Relaxed structures from a DFT study of an ordered monolayer of the carboxylic acid C19H38O2 (R-COOH → RCOO* + H*, R = octadecyl, H* on a surface anion) on bare Cu2O(111)

They can include metastable forms, forms that only their symmetry keeps from distorting, and reference structures, such as a clean host or a free molecule. Many lattices were held, and may come from another functional. Learned potentials proposed many of the starting structures, and made any amorphous part.

A slab (19 C, 16 Cu, 38 H and 10 O atoms), relaxed in rev-vdW-DF2 with the first 12 atoms held:
83
Lattice="2.9912 -5.1809 0 2.9912 5.1809 0 0 0 54" pbc="T T F"
O 3.5 1.739 1
Cu 1.951 -2.578 1.627
Cu 3.378 0.077 1.687
Cu 2.124 2.662 1.716
O 3.496 -1.709 2.111
Cu 0.98 -0.497 2.224
O 2.842 -4.786 3.472
Cu 3.041 -1.505 3.914
Cu 1.334 1.229 4.211
Cu 4.325 1.218 4.158
Cu 2.772 3.872 4.252
O 2.842 2.11 4.836
O 2.773 -1.349 5.785
Cu 1.289 -0.49 6.55
Cu 2.79 -3.066 6.555
Cu 4.264 -0.5 6.557
Cu 2.833 2.064 6.669
O 2.776 -4.808 7.273
O 2.829 2.074 8.508
Cu 1.38 -2.194 8.922
Cu 4.273 -2.164 8.869
Cu 2.874 -4.589 9.131
Cu 2.862 0.328 9.096
O 2.827 -1.392 9.766
H 2.887 -1.875 10.793
O 3.252 -4.602 10.952
C 3.443 -3.753 11.893
O 3.078 -2.528 11.893
H 3.053 1.957 12.537
H 1.566 -0.086 12.921
C 1.218 0.942 13.105
C 2.387 1.888 13.42
H 1.985 2.905 13.579
H 3.516 -4.266 13.966
H 1.919 -2.48 14.166
H 3.695 0.485 14.432
C 3.202 1.456 14.637
C 4.251 2.498 15.03
H 3.74 3.458 15.247
H 2.521 1.276 15.493
H 3.838 -1.897 15.72
H 2.588 -4.062 16.048
C 2.104 -3.083 16.24
C 3.173 -2.049 16.593
H 2.688 -1.069 16.774
H 4.435 1.935 17.115
H 2.753 3.945 17.296
H 1.512 1.773 17.631
C 4.014 -2.43 17.812
C 5.077 -1.39 18.166
H 4.588 -0.412 18.346
H 3.347 -2.585 18.683
H 1.67 -0.583 18.868
H 3.411 2.431 19.207
C 2.925 3.411 19.386
C 1.001 -0.733 19.739
H 0.516 0.247 19.917
H 2.258 3.26 20.258
H 3.575 0.074 20.449
H 2.324 -2.096 20.78
C 1.839 -1.115 20.959
C 2.906 -0.081 21.318
H 2.42 0.899 21.5
H 1.169 -1.268 21.829
H 5.48 0.721 22.043
H 4.226 -1.448 22.354
C 3.74 -0.469 22.538
C 4.805 0.563 22.908
H 4.32 1.542 23.092
H 3.067 -0.628 23.404
H 1.381 1.376 23.646
H 3.132 4.373 23.941
C 5.633 0.168 24.131
C 0.712 1.2 24.512
H 3.213 -3.008 24.717
H 4.957 0.002 24.992
H 3.303 2.006 25.245
H 2.035 -0.181 25.52
C 1.552 0.793 25.724
C 2.614 1.831 26.088
H 2.151 2.799 26.34
H 0.883 0.625 26.588
H 3.217 1.512 26.953

A slab (16 Cu and 8 O atoms), relaxed in rev-vdW-DF2 with the first 12 atoms held:
24
Lattice="2.9912 -5.1809 0 2.9912 5.1809 0 0 0 54" pbc="T T F"
O 3.5 1.739 1
Cu 1.951 -2.578 1.627
Cu 3.378 0.077 1.687
Cu 2.124 2.662 1.716
O 3.496 -1.709 2.111
Cu 0.98 -0.497 2.224
O 2.842 -4.786 3.472
Cu 3.041 -1.505 3.914
Cu 1.334 1.229 4.211
Cu 4.325 1.218 4.158
Cu 2.772 3.872 4.252
O 2.842 2.11 4.836
O 2.756 -1.394 5.765
Cu 4.273 -0.49 6.392
Cu 2.762 -3.108 6.507
Cu 1.257 -0.531 6.457
Cu 2.769 1.864 6.688
O 5.766 0.346 7.19
O 2.706 1.473 8.528
Cu 5.451 -0.836 8.651
Cu 2.809 -0.325 9.026
Cu 4.193 2.471 9.034
Cu 4.172 -2.814 9.096
O 2.704 -1.986 9.767
